Relaxed crystal structures

Li3SrSiO3N (P-1), relaxed in r2SCAN:
{"group": "P-1", "cell": {"a": 5.761, "b": 7.348, "c": 9.72, "alpha": 83.93, "beta": 76.19, "gamma": 80.86}, "sites": [["Sr", "2i", 0.0361, 0.125, 0.1308], ["Sr", "2i", 0.9792, 0.3949, 0.3803], ["Si", "2i", 0.5277, 0.227, 0.3622], ["Si", "2i", 0.8461, 0.2929, 0.8493], ["Li", "2i", 0.5281, 0.4291, 0.6277], ["Li", "2i", 0.5197, 0.675, 0.8923], ["Li", "2i", 0.5624, 0.9401, 0.1327], ["Li", "2i", 0.7977, 0.5646, 0.0978], ["Li", "2i", 0.8068, 0.8338, 0.3546], ["Li", "2i", 0.7369, 0.0837, 0.5985], ["O", "2i", 0.6655, 0.3768, 0.2344], ["O", "2i", 0.7721, 0.0932, 0.3972], ["N", "2i", 0.3471, 0.3404, 0.4964], ["O", "2i", 0.3786, 0.1191, 0.2733], ["N", "2i", 0.1224, 0.1882, 0.863], ["O", "2i", 0.6375, 0.1777, 0.9549], ["O", "2i", 0.8128, 0.513, 0.8913], ["O", "2i", 0.816, 0.2913, 0.6818]]}
